Relaxed structures: Cmce Ba2PdF6(100) on F-43m InP(110)

2 cells of Ba2PdF6(100) on 3 of InP(110), with [001] along [001]; the film is strained by +1.7% and −4.1% in the plane and +1.5% along its normal. The learned potential PET-MAD placed the film on the substrate, for up to three pairs of terminations. DFT then relaxed up to 6 Å on each side of the interface, with the rest of the substrate held and the rest of the film rigid, and the same atoms of each slab alone.

The interface (24 Ba, 72 F, 33 In, 33 P and 12 Pd atoms), relaxed in r2SCAN+rVV10:
174
Lattice="0 5.886 0 -12.4861 0 0 0 0 61.44" pbc="T T F"
P -10.407 4.235 6.726
P -6.245 4.235 6.726
P -2.083 4.235 6.726
In -8.327 5.468 7.387
In -4.165 5.468 7.387
In -0.003 5.468 7.387
In -10.403 2.93 8.946
In -6.24 2.93 8.946
In -2.079 2.93 8.946
P -12.484 1.466 9.046
P -8.322 1.466 9.046
P -4.16 1.466 9.046
P -10.404 4.383 11.08
P -6.242 4.383 11.08
P -2.08 4.383 11.08
In -12.484 5.865 11.14
In -8.322 5.865 11.14
In -4.16 5.865 11.14
P -8.324 1.472 13.186
P -4.162 1.472 13.186
P 0 1.472 13.186
In -10.405 2.943 13.186
In -6.243 2.943 13.186
In -2.081 2.943 13.186
In -8.324 0 15.267
In -4.162 0 15.267
In 0 0 15.267
P -10.405 4.415 15.267
P -6.243 4.415 15.267
P -2.081 4.415 15.267
P -8.324 1.472 17.348
P -4.162 1.472 17.348
P 0 1.472 17.348
In -10.405 2.943 17.348
In -6.243 2.943 17.348
In -2.081 2.943 17.348
In -8.324 0 19.429
In -4.162 0 19.429
In 0 0 19.429
P -10.405 4.415 19.429
P -6.243 4.415 19.429
P -2.081 4.415 19.429
P -8.324 1.472 21.51
P -4.162 1.472 21.51
P 0 1.472 21.51
In -10.405 2.943 21.51
In -6.243 2.943 21.51
In -2.081 2.943 21.51
In -12.473 5.848 23.545
In -8.324 0.005 23.608
P -10.389 4.386 23.623
P -6.262 4.382 23.632
P -2.087 4.404 23.589
In -4.185 5.856 23.554
P -12.472 1.5 25.565
P -4.185 1.498 25.587
P -8.332 1.464 25.715
In -2.084 2.929 25.689
In -10.393 2.957 25.774
In -6.27 2.95 25.788
In -4.157 5.669 27.402
In -0.013 5.684 27.385
In -8.313 5.758 27.696
P -2.077 4.306 27.804
P -10.434 4.271 27.939
P -6.219 4.263 27.958
F -6.963 1.04 29.203
F -3.814 1 29.207
F -0.346 1.081 29.163
F -9.569 0.874 29.339
Ba -8.354 2.785 30.325
Ba -2.129 2.495 30.457
Ba -11.384 5.735 30.84
Ba -5.391 5.77 30.861
F -6.289 3.549 31.839
F -0.068 3.577 31.8
F -3.091 4.696 31.756
F -9.263 4.724 31.885
F -10.34 1.937 31.963
F -1.055 0.686 32.06
F -7.428 0.902 32.079
F -4.123 1.819 32.053
Pd -11.53 2.764 33.306
Pd -2.208 5.572 33.315
Pd -5.298 2.739 33.354
Pd -8.418 5.694 33.379
F -3.359 4.626 34.612
F -6.415 3.692 34.677
F -0.164 3.655 34.677
F -9.498 4.699 34.702
F -10.57 1.862 34.786
F -4.343 1.869 34.847
F -1.312 0.555 34.854
F -7.465 0.678 34.863
Ba -8.434 2.728 36.111
Ba -2.191 2.728 36.111
Ba -11.557 5.669 36.113
Ba -5.314 5.669 36.113
F -9.968 1.257 37.664
F -6.848 1.257 37.664
F -3.725 1.257 37.664
F -0.605 1.257 37.664
F -10.021 4.198 37.662
F -6.899 4.197 37.663
F -3.778 4.198 37.662
F -0.656 4.197 37.663
Ba -11.556 2.728 39.214
Ba -5.313 2.728 39.214
Ba -8.434 5.67 39.213
Ba -2.191 5.67 39.213
F -10.53 0.705 40.573
F -4.287 0.705 40.573
F -7.405 1.799 40.583
F -1.162 1.799 40.583
F -9.445 3.637 40.557
F -3.203 3.637 40.557
F -6.338 4.747 40.574
F -0.094 4.747 40.574
Pd -8.434 2.728 41.988
Pd -2.191 2.728 41.988
Pd -11.556 5.671 41.988
Pd -5.313 5.671 41.988
F -10.53 0.708 43.401
F -4.287 0.708 43.401
F -7.423 1.818 43.42
F -1.18 1.818 43.42
F -9.464 3.656 43.392
F -3.221 3.656 43.392
F -6.338 4.75 43.403
F -0.095 4.75 43.403
Ba -11.555 2.728 44.76
Ba -5.312 2.728 44.76
Ba -8.435 5.669 44.762
Ba -2.192 5.669 44.762
F -9.969 1.257 46.313
F -6.847 1.257 46.313
F -3.726 1.257 46.313
F -0.604 1.257 46.313
F -10.021 4.197 46.312
F -6.9 4.198 46.311
F -3.778 4.197 46.312
F -0.657 4.198 46.311
Ba -8.434 2.728 47.863
Ba -2.191 2.728 47.863
Ba -11.555 5.67 47.862
Ba -5.312 5.67 47.862
F -7.409 0.705 49.222
F -1.166 0.705 49.222
F -10.527 1.799 49.232
F -4.284 1.799 49.232
F -6.324 3.637 49.206
F -0.081 3.637 49.206
F -9.459 4.747 49.223
F -3.216 4.747 49.223
Pd -11.554 2.726 50.645
Pd -5.311 2.726 50.645
Pd -8.43 5.669 50.619
Pd -2.187 5.669 50.619
F -7.382 0.711 52
F -1.139 0.711 52
F -9.466 4.749 52.013
F -3.223 4.749 52.013
F -10.521 1.793 52.074
F -4.278 1.793 52.074
F -6.36 3.675 52.05
F -0.117 3.675 52.05
Ba -8.433 2.722 53.422
Ba -2.19 2.722 53.422
Ba -11.553 5.665 53.444
Ba -5.31 5.665 53.444
F -6.835 1.296 54.675
F -0.592 1.296 54.675
F -10.055 4.118 54.676
F -3.812 4.118 54.676

The strained slab of Cmce Ba2PdF6(100) alone (24 Ba, 72 F and 12 Pd atoms), relaxed in r2SCAN+rVV10:
108
Lattice="0 5.886 0 -12.4861 0 0 0 0 38.4" pbc="T T F"
F -1.035 0.747 6.588
F -7.272 0.752 6.582
F -10.487 3.58 6.703
F -4.244 3.577 6.703
Ba -8.505 2.538 7.795
Ba -2.263 2.537 7.799
Ba -11.634 5.524 7.758
Ba -5.39 5.524 7.755
F -9.316 4.823 8.978
F -3.07 4.827 8.975
F -10.577 1.649 9.096
F -4.337 1.648 9.095
F -6.434 3.552 9.085
F -0.189 3.55 9.085
F -7.261 0.726 9.416
F -1.016 0.728 9.425
Pd -11.588 2.642 10.488
Pd -5.347 2.643 10.487
Pd -8.466 5.589 10.583
Pd -2.224 5.588 10.585
F -9.657 4.571 11.79
F -3.418 4.566 11.786
F -10.53 1.756 11.893
F -4.288 1.756 11.892
F -6.337 3.581 11.91
F -0.093 3.58 11.91
F -7.615 0.479 12.188
F -1.379 0.472 12.196
Ba -8.449 2.718 13.293
Ba -2.206 2.718 13.293
Ba -11.572 5.659 13.295
Ba -5.329 5.659 13.295
F -9.983 1.246 14.846
F -6.863 1.247 14.846
F -3.74 1.246 14.846
F -0.62 1.247 14.846
F -10.037 4.188 14.844
F -6.915 4.186 14.845
F -3.794 4.188 14.844
F -0.672 4.186 14.845
Ba -11.571 2.717 16.396
Ba -5.328 2.717 16.396
Ba -8.449 5.659 16.395
Ba -2.206 5.659 16.395
F -9.461 3.626 17.739
F -3.218 3.626 17.739
F -10.546 0.695 17.756
F -4.303 0.695 17.756
F -7.421 1.789 17.765
F -1.178 1.789 17.765
F -6.353 4.737 17.757
F -0.11 4.737 17.757
Pd -8.449 2.717 19.17
Pd -2.206 2.717 19.17
Pd -11.571 5.661 19.171
Pd -5.328 5.661 19.171
F -10.545 0.698 20.584
F -4.302 0.698 20.584
F -7.438 1.808 20.603
F -1.195 1.808 20.603
F -9.479 3.646 20.575
F -3.236 3.646 20.575
F -6.353 4.74 20.585
F -0.111 4.74 20.585
Ba -11.571 2.718 21.942
Ba -5.328 2.718 21.942
Ba -8.45 5.659 21.944
Ba -2.207 5.659 21.944
F -9.984 1.247 23.495
F -6.862 1.246 23.495
F -3.741 1.247 23.495
F -0.619 1.246 23.495
F -10.036 4.186 23.494
F -6.915 4.188 23.493
F -3.793 4.186 23.494
F -0.672 4.188 23.493
Ba -8.45 2.717 25.045
Ba -2.207 2.717 25.045
Ba -11.57 5.659 25.044
Ba -5.327 5.659 25.044
F -7.424 0.695 26.404
F -1.181 0.695 26.404
F -10.542 1.789 26.414
F -4.299 1.789 26.414
F -6.339 3.626 26.388
F -0.096 3.626 26.388
F -9.474 4.737 26.406
F -3.231 4.737 26.406
Pd -11.57 2.716 27.828
Pd -5.327 2.716 27.828
Pd -8.446 5.658 27.801
Pd -2.203 5.658 27.801
F -7.397 0.7 29.182
F -1.154 0.7 29.182
F -6.375 3.665 29.233
F -0.132 3.665 29.233
F -9.482 4.739 29.195
F -3.239 4.739 29.195
F -10.536 1.782 29.257
F -4.293 1.782 29.257
Ba -8.448 2.712 30.605
Ba -2.205 2.712 30.605
Ba -11.568 5.654 30.627
Ba -5.325 5.654 30.627
F -6.85 1.286 31.857
F -0.607 1.286 31.857
F -10.071 4.107 31.858
F -3.827 4.107 31.858
